Relaxed structures from a DFT study of an O vacancy near the interface of amorphous HfO2 on amorphous InGa3Zn2O8

They can include metastable forms and reference structures, such as a clean host or a free molecule. Learned potentials proposed many of the starting structures, and made any amorphous part.

A reaction's end (Ga30H2Hf40In10O159Zn20, charge +2), relaxed in r2SCAN:
261
Lattice="11 0 0 0 11 0 0 0 25.96" pbc="T T T"
O 6.263 8.398 0.015
Ga 0.856 4.824 0.206
O 0.616 1.315 0.381
Ga 1.808 9.361 0.568
O 4.28 10.986 0.669
O 4.516 5.728 0.753
O 0.443 8.139 0.884
O 3.44 8.45 0.919
Zn 4.794 1.882 0.981
O 10.287 5.841 0.961
In 9.731 2.439 1.083
O 7.731 9.947 1.305
Zn 7.307 0.839 1.696
O 1.833 5.53 1.678
O 7.187 5.852 1.716
Zn 7.084 7.972 1.768
In 9.817 9.794 1.809
O 1.094 10.39 1.974
Ga 1.427 1.306 2.104
Zn 5.701 4.573 2.059
Ga 4.507 9.771 2.09
O 3.176 2.035 2.158
O 6.238 2.636 2.162
O 0.617 3.061 2.338
Ga 0.527 6.805 2.278
O 9.012 7.775 2.362
O 9.363 0.856 2.452
Ga 8.904 5.655 2.538
In 3.484 6.763 2.459
O 8.97 3.755 2.592
Zn 2.625 3.842 2.673
O 5.806 0.059 2.941
O 5.244 8.079 2.86
O 1.748 7.879 3.158
O 4.226 4.875 3.376
O 3.4 10.19 3.522
Zn 7.565 2.925 3.616
O 10.613 5.843 3.578
Zn 4.119 1.045 3.668
Ga 1.563 9.689 3.743
Ga 0.12 4.085 3.816
O 10.309 9.667 4
O 1.192 0.823 4.062
O 8.203 6.072 4.327
Ga 6.773 10.676 4.434
In 10.1 0.819 4.471
In 9.056 7.984 4.501
O 1.856 4.19 4.601
Ga 5.46 7.896 4.704
O 7.099 8.919 4.731
O 8.034 1.018 4.898
O 3.484 6.864 4.866
O 10.253 3.007 5.034
Ga 3.434 5.013 5.133
O 3.765 2.132 5.16
O 6.727 3.584 5.186
Ga 7.255 5.254 5.615
O 1.612 9.301 5.592
O 5.908 6.477 5.757
O 5.843 0.343 5.888
In 1.922 1.603 5.88
Ga 2.747 8 6.074
Zn 5.11 2.996 6.154
O 4.545 8.744 6.303
O 10.843 0.423 6.545
O 9.72 7.979 6.478
Zn 10.985 9.411 6.609
Ga 7.405 1.247 6.679
Ga 10.393 3.541 6.772
O 4.007 4.54 6.85
Ga 4.652 10.488 6.959
O 2.974 0.202 7.239
O 1.051 2.869 7.297
O 10.501 5.246 7.427
O 7.929 5.322 7.378
Zn 5.673 7.36 7.408
O 9.051 2.462 7.529
O 6.293 2.401 7.598
O 2.045 7.343 7.649
Ga 9.125 6.752 7.689
O 8.257 10.911 7.743
Ga 9.893 0.798 8.083
Zn 1.169 5.656 8.073
O 7.398 7.817 8.275
O 5.65 10.527 8.511
O 0.393 9.781 8.628
In 7.672 3.671 8.722
Ga 2.158 10.439 8.698
Ga 4.207 4.656 8.758
O 4.559 6.707 8.849
Ga 7.268 9.615 8.76
Zn 1.804 2.644 8.976
Zn 5.433 1.54 9.156
O 3.791 2.85 9.155
O 10.032 7.112 9.371
Ga 2.868 7.408 9.361
O 3.385 9.235 9.372
O 5.969 4.635 9.578
O 2.452 5.442 9.559
O 1.971 0.792 9.894
O 10.047 1.166 9.902
Ga 10.963 8.63 9.993
O 7.238 2.017 10.054
In 6.244 6.633 10.162
O 8.509 9.933 10.283
O 6.207 8.838 10.435
O 8.831 4.164 10.574
O 1.485 7.786 10.647
Ga 4.64 9.885 10.628
Ga 8.418 0.761 10.709
O 1.24 3.197 10.73
O 4.835 0.701 10.802
Ga 9.512 5.911 10.762
Zn 0.534 0.428 11.067
In 3.297 2.03 11.208
O 8.073 6.921 11.237
Ga 1.925 4.872 11.412
Ga 7.779 8.732 11.495
Zn 7.24 3.091 11.691
O 3.596 4.046 11.721
O 0.004 5.377 11.654
O 0 9.553 11.734
In 10.415 3.206 11.894
O 5.224 6.619 11.971
O 4.176 9.247 12.28
O 7.981 1.208 12.444
Ga 1.115 7.981 12.525
H 5.726 0.436 12.634
Ga 4.866 4.979 12.582
O 10.865 1.293 12.68
O 2.655 0.89 12.838
O 2.076 6.289 12.847
O 6.283 3.9 13.031
Zn 5.557 8.167 13.154
O 7.434 8.909 13.232
H 5.588 10.906 13.158
O 1.225 3.681 13.309
O 10.473 7.399 13.378
Zn 10.36 10.491 13.399
Zn 3.246 10.173 13.615
O 9.633 4.109 13.708
Hf 0.181 5.471 13.887
Hf 1.47 1.889 14.109
O 2.001 8.548 14.1
Hf 7.279 0.684 14.31
O 4.343 5.185 14.398
Zn 8.891 7.989 14.35
Hf 3.165 6.86 14.731
O 8.938 10.556 14.731
O 5.622 1.932 14.858
O 4.918 7.894 14.938
O 0.574 10.86 14.98
Hf 5.737 3.934 15.134
O 1.66 5.582 15.35
O 8.369 2.029 15.357
O 6.042 10.495 15.395
O 2.887 2.297 15.514
O 3.244 10.465 15.511
O 0.168 2.29 15.641
O 7.341 4.946 15.627
O 10.131 5.77 15.631
Hf 9.175 3.977 15.819
O 7.996 7.92 16.003
Hf 9.923 0.79 16.104
Hf 4.5 0.861 16.212
Hf 1.479 9.42 16.197
Hf 6.152 8.734 16.477
O 2.68 7.632 16.596
O 10.979 7.99 16.659
O 5.374 3.902 17.092
Hf 0.693 6.103 17.091
Hf 1.78 2.934 17.174
O 10.969 4.029 17.155
O 10.264 10.287 17.428
O 5.487 7.07 17.537
O 5.92 1.13 17.638
O 8.444 4.159 17.717
Hf 9.153 8.404 17.708
Hf 6.847 5.494 17.839
O 9.474 1.717 17.875
O 3.471 1.82 17.91
O 4.941 9.624 17.947
O 7.523 9.618 17.888
O 2.179 10.023 17.896
O 2.202 4.761 18.014
O 1.009 1.65 18.489
Hf 3.656 8.012 18.453
O 8.251 6.776 18.61
Hf 5.255 2.756 18.847
Hf 10.03 3.555 18.942
O 10.747 5.71 18.927
O 1.648 7.451 18.992
Hf 10.083 0.307 19.23
Hf 6.417 10.874 19.228
Hf 2.669 0.424 19.349
O 6.124 4.654 19.484
O 10.13 8.412 19.515
O 3.835 6.384 19.672
O 6.91 2.017 19.811
Hf 1.768 5.553 19.935
O 4.617 0.876 20
O 3.244 9.361 20.098
O 8.362 10.737 20.101
O 0.782 10.719 20.187
O 0.734 3.813 20.298
O 8.856 4.475 20.295
O 9.887 1.975 20.432
O 4.164 3.399 20.455
Hf 9.457 6.459 20.452
Hf 0.964 8.708 20.531
O 6.127 9.708 20.935
O 2.346 1.554 21.122
Hf 4.717 5.285 21.217
Hf 7.542 3.242 21.282
O 0.393 6.74 21.276
O 8.03 7.644 21.291
Hf 0.541 2.219 21.544
O 2.639 5.547 21.758
Hf 8.095 9.588 21.802
Hf 4.362 9.012 21.882
O 10.261 9.407 21.931
Hf 4.182 1.976 22.027
O 6.613 4.882 22.021
O 5.268 7.147 22.026
O 2.276 8.393 22.157
O 6.194 2.12 22.511
O 9.13 5.716 22.491
O 4.214 10.934 22.529
O 8.683 2.789 22.901
O 4.221 3.95 22.922
Hf 7.226 6.66 22.957
O 0.473 3.44 23.117
Hf 1.623 6.724 23.098
O 0.425 0.898 23.24
O 7.161 8.692 23.472
O 8.662 10.732 23.47
Hf 10.654 10.113 23.736
Hf 9.664 4.335 23.838
O 3.164 1.695 24.021
O 0.35 8.18 23.991
O 4.261 8.9 24.024
Hf 7.098 2.191 24.4
O 3.094 6.332 24.424
O 0.297 5.763 24.518
O 5.787 5.948 24.484
Hf 3.922 10.839 24.568
O 6.074 0.3 24.696
Hf 1.265 2.155 24.671
Hf 4.133 4.463 24.804
O 8.444 6.637 24.755
O 8.03 3.936 25.025
O 1.922 10.288 24.966
Hf 7.494 9.93 25.133
O 5.431 2.994 25.412
Hf 10.184 7.335 25.399
Hf 4.628 7.44 25.363
O 10.665 3.482 25.517
O 2.322 3.798 25.495
O 9.592 9.402 25.479
Zn 7.218 5.479 25.812
O 8.209 1.3 25.888

A reaction's end (Ga30H2Hf40In10O159Zn20, charge +2), relaxed in r2SCAN:
261
Lattice="11 0 0 0 11 0 0 0 25.96" pbc="T T T"
Ga 0.844 4.837 0.209
O 0.6 1.321 0.367
Ga 1.805 9.341 0.54
O 4.503 5.731 0.723
O 4.29 10.981 0.66
O 0.553 8.016 0.8
O 3.448 8.45 0.908
Zn 4.75 1.886 0.973
O 10.252 5.82 0.958
In 9.7 2.428 1.073
O 7.67 9.955 1.327
Zn 7.252 0.84 1.728
O 1.819 5.505 1.689
O 7.169 5.862 1.701
Zn 7.076 7.961 1.774
In 9.768 9.821 1.816
O 1.015 10.353 1.915
Ga 1.385 1.292 2.108
O 6.192 2.61 2.142
Zn 5.7 4.57 2.063
Ga 4.503 9.764 2.089
O 3.141 2.023 2.166
Ga 0.493 6.772 2.274
O 9.042 7.789 2.307
O 0.575 3.034 2.36
In 3.454 6.77 2.442
O 9.31 0.856 2.463
O 8.873 3.707 2.542
Ga 8.887 5.588 2.505
Zn 2.621 3.839 2.68
O 5.232 8.069 2.849
O 5.768 0.045 3.019
O 1.689 7.848 3.179
O 4.235 4.902 3.362
O 3.328 10.162 3.453
Zn 7.529 2.861 3.609
O 10.571 5.792 3.564
Zn 4.048 1.008 3.673
Ga 1.492 9.664 3.703
Ga 0.162 4.064 3.868
O 1.159 0.753 4.037
O 10.316 9.632 3.986
O 8.149 6.048 4.258
In 10.075 0.795 4.474
In 9.067 7.933 4.458
Ga 6.741 10.627 4.502
O 1.893 4.264 4.557
Ga 5.459 7.849 4.693
O 7.107 8.859 4.706
O 3.486 6.914 4.862
O 8.027 0.938 4.968
O 10.221 2.954 5
O 6.61 3.521 5.118
Ga 3.46 5.058 5.129
O 3.7 1.899 5.284
Ga 7.21 5.17 5.519
O 1.677 9.407 5.594
O 5.89 6.409 5.724
In 1.923 1.13 5.992
O 5.918 0.196 6.057
Ga 2.788 8.068 6.089
Zn 5.062 2.865 6.16
O 4.596 8.697 6.343
O 9.787 7.869 6.419
O 10.795 0.287 6.528
Zn 0.032 9.305 6.621
Ga 7.482 1.095 6.79
Ga 10.463 3.357 6.76
O 4.055 4.51 6.8
O 8 5.157 7.222
Ga 4.772 10.359 7.175
O 1.039 2.55 7.284
O 10.592 5.099 7.259
Zn 5.726 7.284 7.388
O 3.083 0.033 7.467
O 6.32 2.302 7.599
O 9.098 2.297 7.565
Ga 9.172 6.574 7.558
O 2.047 7.464 7.677
O 8.317 10.775 7.903
Ga 9.989 0.624 8.186
Zn 1.017 5.854 8.157
O 7.482 7.602 8.213
In 7.712 3.622 8.63
O 0.428 9.811 8.638
Ga 4.213 4.713 8.686
O 5.782 10.23 8.702
O 4.566 6.716 8.838
Zn 1.831 2.637 8.939
Ga 7.498 9.354 8.868
Ga 2.217 10.374 8.949
O 3.765 2.942 9.142
Zn 5.401 1.76 9.227
O 10.258 6.822 9.159
Ga 2.879 7.439 9.394
O 6.013 4.646 9.462
O 2.44 5.52 9.544
O 3.442 9.203 9.684
Ga 10.811 8.593 9.906
O 1.854 0.808 9.986
O 9.901 1.013 10.025
O 9.061 9.145 10.13
O 7.15 2.25 10.161
In 6.276 6.584 10.16
O 9.014 4.042 10.472
O 6.519 8.687 10.515
Ga 9.668 5.783 10.604
O 1.359 7.82 10.608
Ga 4.982 9.934 10.591
O 4.768 0.77 10.704
Ga 8.176 0.843 10.696
O 1.317 3.227 10.705
H 7.327 10.614 10.947
Zn 0.441 0.356 11.195
In 3.231 2.023 11.249
O 8.161 6.575 11.195
Ga 2.008 4.928 11.344
Ga 8.127 8.408 11.543
Zn 7.426 3.513 11.646
O 0.103 5.35 11.639
O 3.63 4.045 11.727
In 10.544 3.209 11.868
O 5.224 6.653 11.976
O 0.077 9.59 11.953
O 4.804 9.611 12.407
Ga 1.125 8.024 12.495
O 8.135 1.498 12.564
Ga 4.866 5.009 12.594
O 2.543 0.836 12.835
O 10.678 1.31 12.789
H 9.111 1.445 12.842
O 2.153 6.297 12.812
O 6.326 3.967 13.046
Zn 5.805 8.157 13.189
O 7.768 8.522 13.281
O 1.243 3.6 13.353
O 10.579 7.347 13.368
Zn 3.435 10.199 13.529
Zn 10.27 10.273 13.545
O 9.657 4.139 13.685
Hf 0.268 5.449 13.843
O 2.139 8.598 13.999
Hf 1.391 1.798 14.164
Hf 7.15 0.857 14.39
O 4.351 5.206 14.414
Zn 8.983 7.504 14.547
Hf 3.207 6.911 14.701
O 8.804 10.742 14.721
O 5.47 1.999 14.851
O 4.968 7.913 14.921
Hf 5.77 4.005 15.138
O 0.47 10.863 15.053
O 1.665 5.662 15.346
O 8.211 2.163 15.442
O 3.233 10.506 15.439
O 6.005 10.569 15.38
O 2.781 2.262 15.562
O 7.354 5.074 15.598
O 10.089 5.901 15.552
O 0.056 2.322 15.66
Hf 9.177 4.069 15.794
Hf 9.81 0.852 16.148
O 7.965 7.936 16.099
Hf 1.542 9.471 16.15
Hf 4.413 0.896 16.26
Hf 6.13 8.799 16.481
O 2.691 7.693 16.576
O 10.96 8.102 16.658
O 5.394 3.971 17.081
O 10.949 4.151 17.091
Hf 0.692 6.218 17.084
Hf 1.73 3.009 17.185
O 10.096 10.384 17.5
O 5.884 1.194 17.637
O 5.456 7.156 17.564
O 8.444 4.267 17.684
Hf 6.848 5.591 17.844
Hf 9.115 8.496 17.752
O 2.113 10.195 17.835
O 9.418 1.822 17.909
O 3.435 1.913 17.944
O 4.859 9.716 17.886
O 7.445 9.671 17.925
O 2.18 4.835 18.009
O 0.94 1.781 18.528
Hf 3.649 8.059 18.453
O 8.221 6.851 18.661
Hf 5.244 2.837 18.843
Hf 10.016 3.643 18.923
O 10.729 5.782 18.899
O 1.629 7.52 18.952
Hf 10.044 0.416 19.273
Hf 6.387 10.951 19.254
Hf 2.636 0.503 19.369
O 6.072 4.749 19.459
O 10.119 8.451 19.537
O 3.81 6.458 19.694
O 6.888 2.078 19.81
Hf 1.753 5.624 19.933
O 4.592 0.925 20.008
O 3.201 9.427 20.07
O 8.335 10.805 20.128
O 8.807 4.532 20.245
O 0.756 10.784 20.175
O 0.698 3.903 20.303
Hf 9.446 6.502 20.449
O 9.826 2.085 20.475
O 4.156 3.445 20.455
Hf 0.941 8.77 20.532
O 6.109 9.748 20.945
O 2.317 1.636 21.128
Hf 4.713 5.321 21.219
Hf 7.581 3.257 21.302
O 0.394 6.793 21.259
O 8.031 7.688 21.3
Hf 0.512 2.316 21.562
O 2.624 5.579 21.755
Hf 8.088 9.624 21.822
Hf 4.336 9.041 21.875
O 10.257 9.476 21.927
Hf 4.173 2.017 22.029
O 6.616 4.897 22.004
O 5.275 7.183 22.023
O 2.264 8.428 22.149
O 9.131 5.714 22.442
O 6.193 2.14 22.501
O 4.171 10.962 22.514
O 8.671 2.834 22.95
O 4.218 3.982 22.916
Hf 7.232 6.673 22.943
O 0.447 3.504 23.137
Hf 1.607 6.75 23.096
O 0.41 0.941 23.23
O 7.218 8.691 23.503
O 8.663 10.761 23.494
Hf 10.65 10.152 23.748
Hf 9.613 4.412 23.904
O 3.147 1.72 24.021
O 0.289 8.194 23.956
O 4.273 8.924 24.007
Hf 7.081 2.19 24.407
O 3.09 6.363 24.404
O 0.298 5.789 24.53
O 5.788 5.961 24.462
Hf 3.903 10.861 24.557
O 6.046 0.301 24.661
Hf 1.243 2.19 24.669
O 8.492 6.495 24.712
Hf 4.119 4.482 24.809
O 1.906 10.28 24.942
O 8.015 3.895 25.105
Hf 7.481 9.969 25.16
Hf 4.633 7.456 25.348
O 5.402 2.995 25.4
Hf 10.172 7.356 25.408
O 10.652 3.492 25.524
O 2.311 3.819 25.49
O 9.591 9.409 25.519
Zn 7.176 5.466 25.807
O 8.173 1.244 25.881
O 6.286 8.383 25.955

A reaction's end (Ga30H2Hf40In10O159Zn20, charge +2), relaxed in r2SCAN:
261
Lattice="11 0 0 0 11 0 0 0 25.96" pbc="T T T"
O 6.263 8.394 0.015
Ga 0.856 4.822 0.207
O 0.615 1.312 0.381
Ga 1.808 9.358 0.568
O 4.279 10.983 0.669
O 4.515 5.725 0.753
O 0.442 8.136 0.884
O 3.439 8.447 0.919
Zn 4.793 1.878 0.981
O 10.286 5.838 0.962
In 9.73 2.436 1.083
O 7.729 9.944 1.306
Zn 7.306 0.836 1.697
O 1.832 5.527 1.679
O 7.186 5.849 1.717
Zn 7.083 7.969 1.769
In 9.816 9.791 1.81
O 1.093 10.387 1.974
Ga 1.425 1.302 2.104
Zn 5.701 4.569 2.059
Ga 4.506 9.768 2.09
O 3.175 2.031 2.158
O 6.237 2.632 2.162
O 0.617 3.057 2.339
Ga 0.527 6.802 2.279
O 9.012 7.772 2.362
O 9.362 0.853 2.453
Ga 8.903 5.651 2.539
In 3.483 6.759 2.459
O 8.969 3.751 2.592
Zn 2.624 3.839 2.674
O 5.804 0.055 2.942
O 5.243 8.076 2.86
O 1.747 7.875 3.159
O 4.226 4.871 3.376
O 3.399 10.186 3.522
Zn 7.564 2.922 3.616
O 10.612 5.84 3.578
Zn 4.117 1.041 3.669
Ga 1.562 9.685 3.743
Ga 0.12 4.082 3.817
O 10.309 9.663 4.001
O 1.192 0.818 4.063
O 8.202 6.068 4.328
Ga 6.772 10.672 4.435
In 10.099 0.815 4.472
In 9.056 7.98 4.501
O 1.856 4.189 4.601
Ga 5.46 7.891 4.704
O 7.099 8.915 4.731
O 8.034 1.013 4.899
O 3.485 6.86 4.865
O 10.253 3.002 5.034
Ga 3.435 5.009 5.134
O 3.763 2.127 5.162
O 6.727 3.579 5.187
Ga 7.255 5.249 5.616
O 1.613 9.298 5.593
O 5.908 6.472 5.758
O 5.843 0.338 5.89
In 1.921 1.594 5.883
Ga 2.748 7.996 6.074
Zn 5.11 2.99 6.155
O 4.545 8.74 6.304
O 10.845 0.419 6.546
O 9.72 7.974 6.479
Zn 10.986 9.406 6.609
Ga 7.405 1.24 6.681
Ga 10.394 3.535 6.772
O 4.008 4.535 6.85
Ga 4.654 10.482 6.961
O 2.976 0.196 7.242
O 1.052 2.864 7.298
O 10.502 5.241 7.427
O 7.93 5.316 7.379
Zn 5.674 7.356 7.408
O 9.053 2.456 7.53
O 6.294 2.395 7.599
O 2.046 7.337 7.649
Ga 9.126 6.746 7.689
O 8.258 10.905 7.745
Ga 9.894 0.793 8.085
Zn 1.171 5.65 8.071
O 7.399 7.811 8.275
O 5.651 10.52 8.513
O 0.394 9.775 8.629
In 7.673 3.666 8.722
Ga 2.159 10.432 8.7
Ga 4.208 4.65 8.758
O 4.56 6.702 8.849
Ga 7.27 9.609 8.762
Zn 1.805 2.637 8.976
Zn 5.434 1.534 9.157
O 3.792 2.844 9.155
O 10.034 7.106 9.371
Ga 2.869 7.402 9.36
O 3.387 9.228 9.373
O 5.97 4.628 9.579
O 2.453 5.436 9.559
O 1.972 0.785 9.896
O 10.048 1.16 9.905
Ga 10.964 8.624 9.993
O 7.239 2.011 10.055
In 6.246 6.628 10.162
O 8.511 9.927 10.286
O 6.21 8.832 10.437
O 8.833 4.157 10.574
O 1.486 7.78 10.647
Ga 4.643 9.879 10.628
Ga 8.419 0.756 10.711
O 1.242 3.19 10.731
O 4.837 0.695 10.803
Ga 9.514 5.903 10.762
Zn 0.535 0.421 11.069
In 3.298 2.023 11.208
O 8.075 6.913 11.235
Ga 1.927 4.866 11.411
Ga 7.783 8.724 11.496
Zn 7.241 3.087 11.691
O 3.598 4.04 11.721
O 0.006 5.368 11.653
O 0 9.546 11.735
In 10.417 3.198 11.895
O 5.226 6.612 11.97
O 4.181 9.24 12.28
O 7.982 1.206 12.445
Ga 1.115 7.975 12.524
H 5.731 0.43 12.635
Ga 4.867 4.973 12.581
O 10.866 1.286 12.682
O 2.657 0.883 12.839
O 2.078 6.283 12.846
O 6.284 3.895 13.032
Zn 5.561 8.159 13.155
O 7.44 8.893 13.235
H 5.593 10.901 13.16
O 1.226 3.673 13.311
O 10.474 7.391 13.375
Zn 10.356 10.485 13.401
Zn 3.249 10.166 13.613
O 9.635 4.104 13.709
Hf 0.184 5.464 13.885
Hf 1.474 1.881 14.11
O 2.002 8.543 14.098
Hf 7.279 0.688 14.313
O 4.342 5.181 14.397
Zn 8.893 7.967 14.354
Hf 3.165 6.856 14.73
O 8.935 10.56 14.733
O 5.621 1.931 14.861
O 4.917 7.89 14.939
O 0.571 10.852 14.98
Hf 5.734 3.932 15.135
O 8.371 2.033 15.359
O 1.66 5.579 15.35
O 6.042 10.494 15.394
O 2.89 2.294 15.514
O 3.244 10.462 15.509
O 0.179 2.28 15.649
O 7.337 4.949 15.626
O 10.129 5.773 15.627
Hf 9.168 3.982 15.818
O 7.994 7.918 16.005
Hf 9.922 0.79 16.106
Hf 4.498 0.858 16.215
Hf 1.48 9.417 16.195
Hf 6.151 8.733 16.477
O 2.679 7.63 16.596
O 10.977 7.991 16.66
O 5.372 3.903 17.093
Hf 0.69 6.103 17.09
Hf 1.778 2.932 17.172
O 10.965 4.029 17.151
O 10.255 10.288 17.433
O 5.484 7.071 17.539
O 5.919 1.129 17.639
O 8.44 4.16 17.717
Hf 9.151 8.404 17.71
Hf 6.843 5.495 17.841
O 9.473 1.718 17.877
O 3.469 1.818 17.911
O 4.936 9.626 17.942
O 7.517 9.615 17.89
O 2.174 10.025 17.894
O 2.198 4.759 18.014
O 1.006 1.654 18.493
Hf 3.654 8.011 18.453
O 8.248 6.776 18.612
Hf 5.252 2.755 18.848
Hf 10.028 3.555 18.94
O 10.745 5.71 18.925
O 1.646 7.45 18.991
Hf 10.079 0.309 19.233
Hf 6.414 10.873 19.23
Hf 2.666 0.424 19.35
O 6.119 4.655 19.485
O 10.128 8.409 19.516
O 3.833 6.383 19.673
O 6.908 2.017 19.812
Hf 1.767 5.552 19.935
O 4.615 0.875 20.001
O 3.242 9.36 20.097
O 8.36 10.736 20.102
O 0.779 10.718 20.187
O 0.73 3.814 20.299
O 8.852 4.474 20.292
O 9.882 1.977 20.434
O 4.161 3.397 20.456
Hf 9.455 6.457 20.452
Hf 0.961 8.707 20.531
O 6.125 9.706 20.936
O 2.343 1.554 21.124
Hf 4.715 5.283 21.218
Hf 7.544 3.239 21.284
O 0.391 6.739 21.276
O 8.028 7.642 21.291
Hf 0.538 2.22 21.545
O 2.637 5.545 21.758
Hf 8.093 9.586 21.804
Hf 4.359 9.01 21.882
O 10.259 9.406 21.931
Hf 4.18 1.974 22.027
O 6.612 4.879 22.021
O 5.267 7.145 22.026
O 2.274 8.391 22.157
O 6.192 2.118 22.511
O 9.128 5.712 22.489
O 4.211 10.932 22.529
O 8.682 2.788 22.904
O 4.22 3.948 22.922
Hf 7.225 6.656 22.957
O 0.47 3.439 23.119
Hf 1.622 6.722 23.098
O 0.423 0.897 23.241
O 7.163 8.688 23.474
O 8.66 10.731 23.471
Hf 10.652 10.112 23.736
Hf 9.661 4.335 23.842
O 3.162 1.693 24.021
O 0.348 8.178 23.991
O 4.261 8.898 24.023
Hf 7.096 2.188 24.401
O 3.093 6.33 24.423
O 0.297 5.761 24.519
O 5.786 5.945 24.484
Hf 3.92 10.837 24.568
O 6.072 0.297 24.696
Hf 1.263 2.154 24.671
Hf 4.132 4.46 24.804
O 8.447 6.627 24.753
O 8.028 3.931 25.029
O 1.921 10.284 24.966
Hf 7.493 9.929 25.135
O 5.429 2.991 25.413
Hf 10.183 7.333 25.4
Hf 4.627 7.438 25.363
O 10.664 3.48 25.518
O 2.321 3.796 25.495
O 9.591 9.399 25.479
Zn 7.216 5.476 25.813
O 8.207 1.294 25.888
